Relaxed structures from a DFT study of the reaction Si-N + NH3 → Si-NH2 + H-N of one molecule with one Si-N bond in amorphous Si2N2O

They can include metastable forms, forms that only their symmetry keeps from distorting, and reference structures, such as a clean host or a free molecule. Many lattices were held, and may come from another functional. Learned potentials proposed many of the starting structures, and made any amorphous part.

A cell of the film after the reaction (3 H, 45 N, 22 O and 44 Si atoms), relaxed in r2SCAN+rVV10:
114
Lattice="10.8818 0.0427 0.0285 0.0427 10.5321 -0.1121 0.0285 -0.1121 10.9284" pbc="T T T"
Si 9.572 8.645 -0.063
Si 2.882 0.127 0.088
N 9.317 5.408 0.201
Si 0.716 2.418 0.266
Si 8.994 3.717 0.431
Si 2.254 5.064 0.656
Si 7.37 0.121 0.824
Si 5.201 6.065 0.787
H 5.626 3.159 0.872
N 6.872 6.452 1.294
N 3.848 5.104 1.386
N 4.715 7.65 1.389
Si 8.576 6.327 1.525
N 9.368 7.928 1.512
O 6.811 9.377 1.476
N 3.525 10.498 1.542
N 1.893 7.984 1.603
N 5.876 3.142 1.843
Si 3.457 8.723 1.835
N 0.73 2.488 1.887
O 1.239 5.436 1.883
O 7.75 1.149 2.008
Si 6.288 7.928 1.984
N 8.885 3.386 2.132
H 5.063 2.906 2.401
Si 7.368 2.69 2.529
Si 1.437 6.804 2.741
Si 10.439 2.937 2.965
O 10.9 9.787 2.996
Si 3.745 5.213 3.14
O 8.774 5.868 3.113
Si 10.008 8.445 3.076
H 7.291 0.372 3.278
Si 3.362 0.25 3.376
N 3.68 9.118 3.517
N 2.833 6.575 3.685
N 0.052 7.1 3.703
N 6.565 7.798 3.662
O 1.905 0.734 3.832
N 5.302 5.272 3.812
N 2.868 3.962 3.851
N 6.799 0.064 4.122
O 10.264 1.665 4.054
N 10.813 4.274 4.075
Si 0.381 0.351 4.185
N 6.83 2.764 4.198
Si 9.963 5.76 4.246
O 8.903 8.822 4.198
N 4.316 1.375 4.314
Si 7.337 9.077 4.448
Si 3.42 7.863 4.606
Si 5.973 6.584 4.725
Si 5.999 1.36 4.778
Si 3.49 2.784 4.918
Si 1.434 4.207 4.875
Si 6.047 4.153 4.89
N 4.753 7.353 5.586
N 1.989 2.825 5.736
N 6.881 5.448 5.665
N 0.477 10.318 5.749
N 4.837 3.408 5.922
O 1.255 5.467 5.967
N 9.522 5.873 6
N 2.637 8.41 5.998
O 6.942 9.005 5.997
O 9.142 1.129 6.438
N 6.314 1.234 6.644
O 8.09 3.452 6.584
Si 8.155 5.097 6.73
Si 1.271 9.068 6.66
Si 0.079 6.174 6.888
Si 4.058 8.126 6.912
O 0.307 7.787 7.03
Si 10.592 0.799 7.1
Si 7.958 1.966 7.112
Si 6.352 10.008 7.105
Si 5.031 2.484 7.347
Si 2.038 2.677 7.393
N 4.706 9.673 7.398
N 3.501 1.727 7.62
O 0.587 1.999 7.716
O 6.492 7.165 7.958
O 2.182 4.137 8.102
N 1.951 9.865 8.097
Si 3.463 0.13 8.294
O 3.901 7.221 8.275
N 7.494 9.681 8.326
N 10.292 10.45 8.428
N 8.028 5.163 8.493
N 10.789 5.583 8.571
N 5.86 3.088 8.718
N 8.107 1.625 8.762
Si 7.326 8.152 9.01
Si 5.274 7.012 9.09
Si 8.692 0.073 9.152
Si 1.359 4.897 9.305
Si 6.685 4.509 9.42
Si 0.77 10.083 9.381
Si 9.293 5.881 9.469
N 8.766 7.531 9.689
O 3.934 0.457 9.831
Si 6.874 2.13 9.789
N 5.447 5.586 10
O 5.962 8.229 9.977
N 2.045 6.169 10.309
N 0.336 8.632 10.279
O 2.896 8.9 10.505
N 1.376 0.741 10.584
O 10.075 2.611 10.601
N 7.435 3.499 10.631
N 1.578 3.738 10.589
O 6.447 0.872 10.726
N 8.789 10.068 10.694
Si 1.718 7.779 10.83

A cell of the film with the gas or its products, at a minimum along the reaction's path (3 H, 45 N, 22 O and 44 Si atoms), relaxed in r2SCAN+rVV10:
114
Lattice="10.8818 0.0427 0.0285 0.0427 10.5321 -0.1121 0.0285 -0.1121 10.9284" pbc="T T T"
Si 2.841 0.129 0.087
Si 9.56 8.772 0.072
Si 0.741 2.432 0.256
N 9.25 5.282 0.28
Si 8.884 3.568 0.547
Si 7.005 0.086 0.557
Si 2.288 5.029 0.63
H 9.904 0.73 0.706
Si 5.192 6.074 0.742
N 10.132 10.453 1.187
N 6.849 6.465 1.289
N 4.673 7.641 1.327
N 3.897 5.048 1.354
O 7.221 1.376 1.498
Si 8.549 6.292 1.546
O 6.649 9.448 1.451
H 0.214 10.509 1.474
N 3.49 10.497 1.533
N 1.839 7.943 1.594
N 9.353 7.888 1.59
Si 3.405 8.707 1.782
N 0.869 2.446 1.881
O 1.282 5.369 1.872
Si 6.243 7.95 1.92
H 9.515 0.089 2.127
N 8.967 2.991 2.248
Si 1.425 6.74 2.733
Si 7.697 2.006 2.912
Si 10.573 2.823 2.984
Si 3.775 5.224 3.108
O 8.75 5.694 3.098
Si 10.051 8.335 3.167
O 0.274 9.484 3.259
Si 3.401 0.225 3.368
N 3.677 9.088 3.468
N 6.605 7.972 3.572
N 5.34 5.403 3.735
N 2.826 6.559 3.673
N 10.908 6.977 3.738
N 2.922 3.961 3.835
N 7.261 0.506 3.911
O 1.971 0.722 3.903
O 10.342 1.497 4.008
N 6.719 2.886 4.034
N 10.857 4.163 4.097
Si 9.943 5.614 4.242
O 8.947 8.885 4.214
Si 7.408 9.366 4.196
Si 0.493 0.246 4.32
N 4.383 1.319 4.306
Si 3.416 7.858 4.584
Si 6.064 1.437 4.724
Si 6.037 6.724 4.657
Si 6.055 4.266 4.806
Si 3.547 2.764 4.878
Si 1.492 4.194 4.876
N 4.785 7.415 5.539
N 6.9 5.548 5.609
O 6.73 9.33 5.649
N 2.05 2.812 5.725
N 4.867 3.463 5.851
N 0.504 10.328 5.866
O 1.266 5.438 5.972
N 9.534 5.806 5.998
N 2.644 8.412 5.988
O 9.233 1.296 6.468
O 7.971 3.504 6.523
N 6.341 1.312 6.589
Si 8.117 5.138 6.737
Si 1.287 9.033 6.708
Si 0.077 6.131 6.894
Si 4.094 8.167 6.879
O 0.315 7.75 7.035
Si 6.342 10.079 6.992
Si 7.961 2.033 7.107
Si 10.639 0.87 7.17
Si 5.063 2.55 7.284
Si 2.11 2.713 7.386
N 4.721 9.717 7.382
N 3.557 1.752 7.592
O 0.672 2.04 7.768
O 6.603 7.198 7.944
N 7.601 9.626 8.029
O 2.248 4.176 8.09
N 1.965 9.848 8.117
O 3.981 7.262 8.241
Si 3.468 0.155 8.274
N 8.044 5.127 8.519
N 10.238 -0.004 8.59
N 10.787 5.546 8.587
N 8.048 1.66 8.75
N 5.84 3.166 8.668
Si 8.617 0.078 9.032
Si 5.368 7.077 9.045
Si 7.448 8.222 9.004
Si 1.374 4.896 9.283
Si 6.682 4.521 9.445
Si 0.764 10.068 9.376
Si 9.292 5.844 9.535
Si 6.752 2.143 9.747
O 3.835 0.484 9.818
N 8.806 7.497 9.778
O 6.028 8.327 9.913
N 5.477 5.652 9.967
N 0.313 8.622 10.24
N 2.055 6.154 10.302
O 6.158 0.766 10.354
N 8.408 9.914 10.473
N 1.34 0.729 10.589
N 1.577 3.725 10.554
O 2.882 8.884 10.551
O 10.039 2.534 10.689
N 7.308 3.443 10.715
Si 1.678 7.758 10.812

A cell of the film with the gas or its products, at a minimum along the reaction's path (3 H, 45 N, 22 O and 44 Si atoms), relaxed in r2SCAN+rVV10:
114
Lattice="10.8818 0.0427 0.0285 0.0427 10.5321 -0.1121 0.0285 -0.1121 10.9284" pbc="T T T"
Si 2.854 0.124 0.096
Si 9.419 8.879 0.211
Si 0.712 2.421 0.293
N 9.25 5.286 0.302
H 0.555 9.409 0.357
Si 6.934 0.128 0.571
Si 8.876 3.574 0.551
Si 2.289 5.001 0.65
H 9.608 0.712 0.794
Si 5.198 6.072 0.753
N 9.778 10.374 1.188
N 6.849 6.462 1.302
N 3.895 5.048 1.365
N 4.677 7.635 1.352
O 7.104 1.434 1.496
O 6.603 9.471 1.461
N 3.492 10.478 1.542
Si 8.544 6.274 1.58
N 1.875 7.936 1.591
N 9.313 7.86 1.644
Si 3.434 8.699 1.837
H 10.609 10.513 1.751
N 0.865 2.449 1.911
O 1.275 5.384 1.871
Si 6.254 7.955 1.926
N 8.96 2.978 2.242
Si 1.413 6.749 2.745
Si 7.699 1.986 2.901
Si 10.556 2.821 3.001
Si 3.777 5.236 3.12
O 8.735 5.673 3.13
Si 10.015 8.368 3.19
O 0.28 9.488 3.241
Si 3.401 0.234 3.383
N 3.683 9.099 3.504
N 6.623 7.974 3.574
N 5.344 5.414 3.741
N 2.82 6.571 3.681
N 10.895 6.999 3.744
N 2.915 3.977 3.84
N 7.264 0.518 3.904
O 1.97 0.719 3.918
O 10.347 1.518 4.049
N 6.733 2.894 4.04
N 10.851 4.176 4.105
Si 7.41 9.384 4.194
Si 0.483 0.25 4.311
N 4.383 1.337 4.304
Si 9.94 5.628 4.26
O 8.947 8.896 4.286
Si 3.414 7.857 4.607
Si 6.069 1.449 4.72
Si 6.044 6.735 4.662
Si 6.066 4.274 4.806
Si 3.547 2.781 4.878
Si 1.484 4.202 4.882
N 6.9 5.561 5.623
N 4.786 7.413 5.55
O 6.641 9.377 5.601
N 2.046 2.817 5.722
N 4.861 3.485 5.849
N 0.485 10.313 5.86
O 1.264 5.444 5.988
N 9.538 5.827 6.017
N 2.643 8.407 6.011
O 9.21 1.296 6.477
O 7.987 3.531 6.542
N 6.332 1.337 6.589
Si 1.281 9.035 6.711
Si 8.118 5.168 6.757
Si 0.078 6.135 6.917
Si 4.103 8.167 6.894
Si 6.325 10.098 6.974
Si 7.947 2.057 7.112
O 0.327 7.754 7.092
Si 10.617 0.86 7.154
Si 5.06 2.574 7.282
Si 2.102 2.702 7.38
N 4.711 9.726 7.392
N 3.557 1.761 7.589
O 0.667 2.015 7.763
O 6.647 7.258 8
N 7.604 9.645 7.963
O 2.226 4.156 8.098
N 1.949 9.873 8.118
Si 3.469 0.169 8.273
O 4.002 7.264 8.252
N 8.051 5.162 8.538
N 10.214 -0.01 8.597
N 10.787 5.559 8.615
N 5.836 3.201 8.661
N 8.036 1.688 8.758
Si 8.577 0.098 8.999
Si 5.397 7.106 9.059
Si 7.461 8.332 9.095
Si 1.359 4.865 9.294
Si 6.686 4.55 9.449
Si 0.764 10.164 9.353
Si 9.288 5.883 9.571
Si 6.731 2.174 9.749
O 3.816 0.505 9.819
N 8.843 7.546 9.824
O 5.991 8.369 9.944
N 5.481 5.674 9.979
O 6.103 0.814 10.347
N 2.082 6.122 10.29
N 0.355 8.732 10.44
N 8.225 9.853 10.377
O 2.892 8.886 10.505
N 1.344 0.736 10.618
N 1.564 3.71 10.575
O 10.032 2.545 10.69
N 7.303 3.467 10.715
Si 1.788 7.699 10.817

A cell of the film after the reaction (3 H, 45 N, 22 O and 44 Si atoms), relaxed in r2SCAN+rVV10:
114
Lattice="10.8818 0.0427 0.0285 0.0427 10.5321 -0.1121 0.0285 -0.1121 10.9284" pbc="T T T"
Si 9.532 8.746 0.033
Si 2.917 0.203 0.084
Si 0.726 2.462 0.334
N 9.222 5.323 0.328
N 10.437 10.23 0.487
Si 7.029 0.081 0.647
Si 8.866 3.608 0.62
Si 2.295 5.036 0.678
Si 5.165 6.103 0.776
H 9.866 0.508 0.924
H 0.31 10.075 1.139
N 6.813 6.507 1.327
N 3.89 5.059 1.404
N 4.621 7.66 1.379
O 7.647 1.256 1.546
O 6.553 9.494 1.535
Si 8.511 6.34 1.585
N 9.3 7.94 1.586
N 1.793 8.019 1.584
N 3.436 0.023 1.676
Si 3.38 8.771 1.808
O 1.256 5.442 1.875
N 0.834 2.466 1.96
Si 6.188 7.977 1.974
N 8.947 3.139 2.342
Si 1.389 6.81 2.741
Si 7.771 2.012 2.992
Si 10.546 2.925 3.046
Si 3.755 5.271 3.15
Si 9.977 8.437 3.144
O 0.075 9.691 3.12
O 8.728 5.802 3.154
Si 3.343 0.278 3.404
N 3.614 9.137 3.502
N 6.555 7.995 3.618
N 2.789 6.611 3.679
N 5.318 5.431 3.779
N 10.887 7.11 3.751
O 1.906 0.737 3.95
N 2.9 4.019 3.883
N 7.213 0.536 3.958
O 10.284 1.639 4.119
N 6.705 2.908 4.056
N 10.861 4.288 4.122
Si 7.36 9.392 4.234
Si 0.396 0.325 4.322
N 4.333 1.368 4.338
Si 9.932 5.729 4.282
O 8.891 8.887 4.256
Si 3.363 7.902 4.617
Si 5.999 6.752 4.706
Si 6.02 1.478 4.755
Si 6.04 4.29 4.839
Si 3.515 2.815 4.923
Si 1.48 4.268 4.922
N 4.727 7.433 5.569
N 6.875 5.575 5.655
O 6.659 9.359 5.671
N 2.011 2.865 5.754
N 4.846 3.493 5.894
N 0.423 10.332 5.871
O 1.261 5.506 6.03
N 2.585 8.436 6.031
N 9.517 5.859 6.052
N 6.285 1.348 6.633
O 9.149 1.271 6.556
O 7.96 3.524 6.569
Si 8.095 5.166 6.778
Si 1.249 9.093 6.769
Si 4.044 8.186 6.911
Si 0.06 6.162 6.952
Si 6.274 10.109 7.012
O 0.293 7.785 7.15
Si 10.58 0.856 7.216
Si 7.897 2.058 7.176
Si 5.016 2.578 7.339
Si 2.051 2.714 7.411
N 4.653 9.742 7.378
N 3.504 1.778 7.626
O 0.601 2.056 7.768
O 6.601 7.251 8.015
N 7.532 9.672 8.04
O 2.205 4.168 8.129
N 1.879 9.919 8.188
Si 3.406 0.173 8.291
O 3.957 7.279 8.272
N 8.017 5.129 8.561
N 10.178 0.016 8.668
N 5.788 3.186 8.74
N 10.784 5.577 8.653
N 7.968 1.686 8.83
Si 8.542 0.105 9.059
Si 5.35 7.105 9.075
H 0.255 7.869 9.115
Si 7.408 8.321 9.11
Si 1.375 4.892 9.334
Si 6.651 4.547 9.497
Si 9.258 5.836 9.576
Si 0.65 10.187 9.582
O 3.939 0.443 9.802
N 8.803 7.499 9.764
Si 6.7 2.184 9.851
N 5.449 5.681 10.005
N 0.392 8.37 10.004
O 5.955 8.357 9.973
N 2.152 6.134 10.313
N 8.251 9.79 10.428
N 1.49 0.887 10.552
O 6.122 0.887 10.613
N 1.553 3.754 10.622
O 2.908 8.934 10.594
O 10.025 2.58 10.761
N 7.279 3.492 10.789
Si 1.807 7.719 10.807

A cell of the film with the gas or its products, at a minimum along the reaction's path (3 H, 45 N, 22 O and 44 Si atoms), relaxed in r2SCAN+rVV10:
114
Lattice="10.8818 0.0427 0.0285 0.0427 10.5321 -0.1121 0.0285 -0.1121 10.9284" pbc="T T T"
Si 1.689 7.903 -0.068
Si 2.885 0.205 0.079
Si 0.729 2.422 0.32
N 9.271 5.321 0.28
Si 7.209 0.145 0.623
Si 8.906 3.6 0.577
Si 2.307 5.063 0.691
Si 5.235 6.112 0.8
N 6.898 6.501 1.314
N 4.746 7.715 1.331
N 3.93 5.105 1.4
O 7.269 1.455 1.545
Si 8.595 6.342 1.548
N 9.418 7.937 1.504
O 6.795 9.492 1.469
N 3.515 0.074 1.626
N 1.914 7.983 1.628
Si 3.461 8.805 1.739
N 0.893 2.477 1.938
Si 6.324 8.015 1.924
O 1.345 5.435 1.954
N 8.998 3.08 2.287
Si 1.517 6.822 2.795
O 0.194 9.729 2.947
Si 7.772 2.045 2.96
Si 10.595 2.899 3.017
Si 10.119 8.463 3.046
Si 3.824 5.301 3.149
O 8.825 5.803 3.107
Si 3.439 0.319 3.34
N 3.727 9.192 3.433
N 6.718 8.023 3.567
N 2.926 6.654 3.732
N 0.092 7.088 3.709
N 5.397 5.451 3.768
N 7.298 0.547 3.943
O 2.006 0.777 3.899
N 2.971 4.047 3.892
O 10.378 1.623 4.098
N 6.783 2.925 4.07
N 10.895 4.267 4.106
O 9.047 8.949 4.148
Si 0.501 0.308 4.214
Si 7.512 9.414 4.22
N 4.423 1.391 4.295
Si 10.014 5.745 4.252
Si 3.548 8.006 4.588
Si 6.101 1.48 4.743
Si 6.125 6.794 4.652
Si 6.11 4.297 4.818
Si 3.592 2.812 4.897
Si 1.512 4.226 4.898
N 4.965 7.656 5.478
N 2.099 2.858 5.742
N 6.926 5.58 5.653
O 7.007 9.34 5.739
N 0.539 10.273 5.765
N 4.932 3.469 5.872
O 1.29 5.457 6.016
H 3.507 5.671 6.016
N 9.568 5.878 6.016
N 2.719 8.372 6.019
O 9.229 1.219 6.444
O 8.081 3.51 6.532
N 6.383 1.322 6.613
Si 8.172 5.145 6.739
Si 1.357 9.034 6.688
H 4.835 5.571 6.936
N 3.889 5.956 6.916
Si 0.104 6.163 6.932
Si 4.13 7.958 6.961
Si 6.391 10.067 7.015
Si 10.66 0.797 7.09
Si 8.019 2.028 7.109
O 0.383 7.763 7.096
Si 5.106 2.524 7.299
N 4.777 9.684 7.334
Si 2.12 2.66 7.394
N 3.592 1.735 7.583
H 3.344 5.459 7.623
O 0.669 1.989 7.692
O 6.491 7.24 7.984
N 2.001 9.872 8.108
Si 3.545 0.107 8.245
O 2.197 4.105 8.17
N 7.631 9.68 8.154
N 10.289 -0.041 8.541
N 8.031 5.164 8.519
N 10.793 5.536 8.609
O 3.978 7.642 8.615
N 5.866 3.169 8.691
N 8.134 1.702 8.761
Si 7.472 8.201 8.937
Si 8.716 0.128 9.102
Si 5.372 7.21 9.245
Si 1.345 4.875 9.365
Si 0.805 10.115 9.372
Si 6.68 4.545 9.467
Si 9.302 5.822 9.528
N 8.85 7.502 9.678
O 3.909 0.468 9.797
Si 6.825 2.157 9.757
N 5.489 5.693 10.015
O 6.231 8.356 10.047
N 2.049 6.171 10.339
N 0.362 8.679 10.294
O 6.33 0.743 10.379
N 1.375 0.777 10.583
N 1.577 3.746 10.647
O 2.915 8.938 10.64
N 8.737 10.073 10.64
O 10.058 2.584 10.716
N 7.335 3.478 10.727
Si 9.615 8.559 10.852

A cell of the film with the gas or its products, at a minimum along the reaction's path (3 H, 45 N, 22 O and 44 Si atoms), relaxed in r2SCAN+rVV10:
114
Lattice="10.8818 0.0427 0.0285 0.0427 10.5321 -0.1121 0.0285 -0.1121 10.9284" pbc="T T T"
Si 1.694 7.896 -0.058
Si 2.895 0.213 0.099
Si 0.737 2.42 0.31
N 9.28 5.311 0.268
Si 7.214 0.129 0.613
Si 8.909 3.591 0.566
Si 2.309 5.058 0.676
Si 5.242 6.096 0.791
N 6.906 6.488 1.319
N 4.755 7.708 1.296
N 3.931 5.099 1.388
O 7.271 1.438 1.541
Si 8.603 6.327 1.535
N 9.416 7.926 1.496
O 6.807 9.495 1.489
N 1.919 7.965 1.643
N 3.53 0.065 1.651
Si 3.47 8.792 1.722
N 0.897 2.456 1.929
O 1.337 5.417 1.936
Si 6.327 8.01 1.894
N 8.998 3.067 2.278
Si 1.506 6.794 2.787
O 0.158 9.718 2.947
Si 7.773 2.031 2.954
Si 10.597 2.883 3.003
Si 10.103 8.442 3.048
Si 3.828 5.27 3.136
O 8.829 5.794 3.099
Si 3.461 0.279 3.365
N 3.792 9.143 3.443
N 6.681 8.026 3.554
N 5.413 5.419 3.735
N 2.908 6.611 3.732
N 0.09 7.073 3.705
O 2.014 0.706 3.907
N 2.979 4.007 3.861
N 7.311 0.531 3.951
O 10.386 1.615 4.093
N 6.782 2.903 4.067
N 10.901 4.251 4.085
Si 0.494 0.29 4.211
Si 10.019 5.724 4.247
O 9.022 8.895 4.161
Si 7.498 9.402 4.219
N 4.431 1.363 4.314
Si 6.199 6.742 4.575
Si 3.5 7.961 4.583
Si 6.108 1.461 4.751
Si 6.111 4.275 4.819
Si 3.603 2.797 4.893
Si 1.523 4.197 4.87
N 4.899 7.386 5.515
N 6.98 5.561 5.592
N 2.102 2.831 5.721
O 6.9 9.285 5.706
N 0.514 10.259 5.761
N 4.928 3.475 5.867
H 4.624 6.435 5.873
O 1.289 5.43 5.978
N 9.585 5.862 6.009
N 2.741 8.443 5.997
O 9.215 1.204 6.439
O 8.073 3.497 6.527
N 6.381 1.311 6.612
H 3.058 5.727 6.608
Si 8.186 5.132 6.727
Si 1.353 9.04 6.675
Si 0.127 6.142 6.919
Si 6.377 10.051 7.009
Si 10.648 0.789 7.083
Si 8.01 2.018 7.108
O 0.415 7.742 7.074
Si 4.025 7.93 7.12
Si 5.096 2.541 7.3
N 3.704 6.169 7.253
N 4.76 9.68 7.294
Si 2.117 2.647 7.377
N 3.593 1.732 7.585
O 0.665 1.976 7.67
O 6.519 7.257 7.989
N 7.661 9.676 8.109
N 2.008 9.858 8.106
Si 3.551 0.106 8.243
O 2.189 4.076 8.152
H 3.539 5.775 8.166
N 10.298 -0.047 8.541
N 8.043 5.158 8.505
N 10.81 5.517 8.592
N 5.87 3.163 8.691
N 8.139 1.699 8.76
O 4.067 7.868 8.819
Si 7.539 8.197 8.909
Si 8.723 0.126 9.094
Si 1.366 4.863 9.339
Si 5.444 7.243 9.285
Si 6.683 4.545 9.449
Si 0.816 10.115 9.372
Si 9.325 5.807 9.51
N 8.911 7.493 9.645
O 3.916 0.444 9.801
Si 6.828 2.153 9.755
N 5.512 5.701 10.013
O 6.37 8.343 10.086
N 2.057 6.168 10.329
N 0.379 8.684 10.303
O 6.337 0.732 10.37
N 1.39 0.78 10.577
N 1.586 3.742 10.635
N 8.742 10.059 10.627
O 10.065 2.578 10.707
N 7.339 3.475 10.72
O 2.907 8.95 10.708
Si 9.631 8.55 10.844

A cell of the film after the reaction (3 H, 45 N, 22 O and 44 Si atoms), relaxed in r2SCAN+rVV10:
114
Lattice="10.8818 0.0427 0.0285 0.0427 10.5321 -0.1121 0.0285 -0.1121 10.9284" pbc="T T T"
Si 1.665 7.885 -0.053
Si 2.888 0.204 0.109
Si 0.726 2.42 0.32
N 9.255 5.318 0.294
Si 7.207 0.144 0.636
Si 8.902 3.596 0.586
Si 2.304 5.046 0.675
Si 5.215 6.14 0.761
N 6.876 6.503 1.329
N 3.919 5.109 1.391
N 4.706 7.703 1.397
O 6.765 9.476 1.444
N 9.404 7.935 1.52
O 7.258 1.443 1.57
Si 8.573 6.339 1.556
N 1.866 7.944 1.648
N 3.514 0.073 1.666
Si 3.407 8.794 1.738
N 0.886 2.474 1.938
O 1.315 5.389 1.929
Si 6.293 8.013 1.922
N 8.995 3.079 2.301
Si 1.47 6.762 2.782
Si 7.774 2.045 2.972
Si 10.6 2.9 3.026
O 0.19 9.722 2.973
Si 3.803 5.26 3.132
O 8.801 5.796 3.121
Si 10.122 8.449 3.053
Si 3.411 0.304 3.373
N 3.613 9.159 3.475
N 6.702 8.037 3.58
N 2.867 6.58 3.742
N 0.073 7.064 3.717
N 5.364 5.431 3.785
O 1.988 0.804 3.917
N 2.967 3.997 3.875
N 7.315 0.539 3.96
O 10.364 1.621 4.104
N 6.761 2.908 4.077
N 10.906 4.268 4.118
Si 0.489 0.31 4.233
O 9.058 8.92 4.18
Si 7.54 9.415 4.233
N 4.419 1.354 4.338
Si 9.995 5.726 4.267
Si 6.15 6.738 4.597
Si 3.387 7.941 4.586
Si 6.102 1.458 4.76
Si 6.088 4.271 4.835
Si 3.581 2.792 4.914
Si 1.53 4.241 4.917
H 5.345 8.644 5.265
N 4.947 7.715 5.424
N 6.925 5.568 5.63
O 6.974 9.341 5.744
N 2.094 2.861 5.762
N 0.543 10.271 5.784
N 4.912 3.475 5.895
O 1.297 5.47 6.036
N 9.555 5.862 6.026
N 2.676 8.27 6.075
O 9.24 1.234 6.46
O 8.055 3.513 6.54
N 6.389 1.321 6.622
Si 1.322 9.015 6.721
Si 8.153 5.149 6.759
H 4.926 5.549 6.781
Si 0.092 6.151 6.943
Si 10.669 0.806 7.116
Si 8.022 2.033 7.128
O 0.327 7.762 7.111
Si 4.087 7.952 7.052
Si 6.393 10.081 7.053
N 4.753 9.709 7.24
Si 5.098 2.519 7.318
Si 2.126 2.678 7.415
N 4.396 6.131 7.424
N 3.585 1.732 7.612
O 0.678 1.996 7.722
H 3.553 5.616 7.685
O 6.547 7.253 7.868
N 1.982 9.874 8.115
O 2.222 4.141 8.153
N 7.585 9.668 8.213
Si 3.537 0.09 8.252
N 8.012 5.15 8.536
N 10.28 -0.046 8.555
N 10.778 5.528 8.619
N 5.873 3.137 8.7
O 3.896 7.912 8.723
N 8.139 1.687 8.774
Si 5.246 6.988 8.97
Si 7.381 8.154 8.975
Si 8.704 0.106 9.119
Si 1.348 4.875 9.35
Si 0.796 10.111 9.389
Si 6.66 4.517 9.49
Si 9.281 5.825 9.539
N 8.818 7.501 9.693
O 3.91 0.415 9.807
Si 6.828 2.139 9.768
N 5.452 5.621 10.014
O 6.106 8.142 9.985
N 2.044 6.165 10.335
N 0.348 8.669 10.301
O 6.322 0.734 10.397
N 1.378 0.77 10.597
N 1.579 3.732 10.624
O 10.054 2.581 10.725
N 7.335 3.455 10.742
O 2.889 8.937 10.75
N 8.737 10.073 10.663
Si 9.595 8.548 10.857

A cell of the film with the gas or its products, at a minimum along the reaction's path (3 H, 45 N, 22 O and 44 Si atoms), relaxed in r2SCAN+rVV10:
114
Lattice="10.8818 0.0427 0.0285 0.0427 10.5321 -0.1121 0.0285 -0.1121 10.9284" pbc="T T T"
Si 2.766 0.108 0.143
N 9.158 5.211 0.237
Si 0.634 2.374 0.325
Si 8.8 3.502 0.6
Si 7.133 0.031 0.683
Si 2.211 5.008 0.669
Si 5.165 6.075 0.811
N 6.835 6.452 1.332
N 9.475 7.756 1.336
N 3.829 5.067 1.39
N 4.684 7.633 1.447
Si 8.537 6.252 1.497
O 6.695 9.357 1.476
O 7.234 1.324 1.615
N 1.854 7.919 1.595
N 3.446 10.464 1.58
N 0.815 2.447 1.942
O 1.206 5.388 1.905
Si 3.401 8.689 1.859
Si 6.269 7.916 2.066
N 8.905 3.013 2.32
Si 1.378 6.764 2.755
Si 10.075 8.457 2.829
Si 7.694 1.962 3.037
Si 10.514 2.855 3.023
O 0.282 9.629 2.967
Si 3.715 5.226 3.142
O 8.751 5.729 3.061
O 8.8 9.229 3.339
Si 3.369 0.213 3.419
N 3.639 9.074 3.539
N 2.75 6.549 3.727
N 10.825 7.132 3.701
N 6.665 7.916 3.726
N 5.276 5.401 3.777
N 2.875 3.954 3.859
O 1.953 0.737 3.961
N 7.275 0.532 4.089
O 10.313 1.567 4.101
N 6.634 2.869 4.086
N 10.822 4.236 4.103
Si 0.443 0.262 4.205
Si 9.922 5.695 4.211
N 4.334 1.309 4.364
Si 7.516 9.353 4.366
Si 3.37 7.835 4.641
Si 5.98 6.693 4.732
Si 6.011 1.405 4.802
Si 5.966 4.236 4.834
Si 3.484 2.753 4.91
Si 1.45 4.211 4.891
N 6.845 5.485 5.649
N 4.712 7.358 5.62
H 9.645 9.144 5.589
O 6.357 9.5 5.602
N 1.977 2.82 5.735
H 8.863 7.699 5.681
N 8.714 8.722 5.703
N 0.384 10.235 5.775
N 4.775 3.474 5.912
O 1.221 5.453 5.998
N 9.472 5.848 6.005
N 2.592 8.401 6.033
O 9.08 1.132 6.487
O 8.055 3.434 6.525
N 6.237 1.347 6.688
Si 8.075 5.062 6.736
H 8.426 8.945 6.666
Si 1.232 9.029 6.718
Si 4.02 8.145 6.946
Si 10.915 6.158 6.952
Si 6.183 10.117 7.047
Si 10.543 0.793 7.115
O 0.263 7.738 7.076
Si 7.89 1.987 7.153
Si 4.963 2.548 7.341
Si 2.002 2.674 7.387
N 4.613 9.688 7.518
N 3.456 1.736 7.621
O 0.549 1.985 7.702
O 6.449 7.126 7.903
O 2.132 4.12 8.123
N 7.488 9.61 8.091
N 1.869 9.883 8.12
Si 3.373 0.165 8.348
O 3.865 7.214 8.294
N 10.209 10.45 8.436
N 7.934 5.039 8.519
N 10.708 5.492 8.591
N 7.995 1.626 8.8
N 5.744 3.094 8.755
Si 7.301 8.126 8.925
Si 8.582 0.057 9.102
Si 5.254 6.996 9.077
Si 1.289 4.844 9.329
Si 0.683 10.075 9.397
Si 6.593 4.444 9.502
Si 9.199 5.725 9.497
N 8.716 7.419 9.592
Si 6.688 2.062 9.817
O 3.758 0.534 9.888
O 5.968 8.237 9.918
N 5.416 5.604 10.027
N 0.281 8.595 10.23
N 1.981 6.12 10.318
O 6.232 0.637 10.447
O 2.832 8.885 10.521
N 1.246 0.69 10.647
N 1.479 3.693 10.612
N 8.609 9.941 10.606
O 9.954 2.488 10.738
Si 9.532 8.437 10.745
N 7.221 3.377 10.776
Si 1.661 7.741 10.82
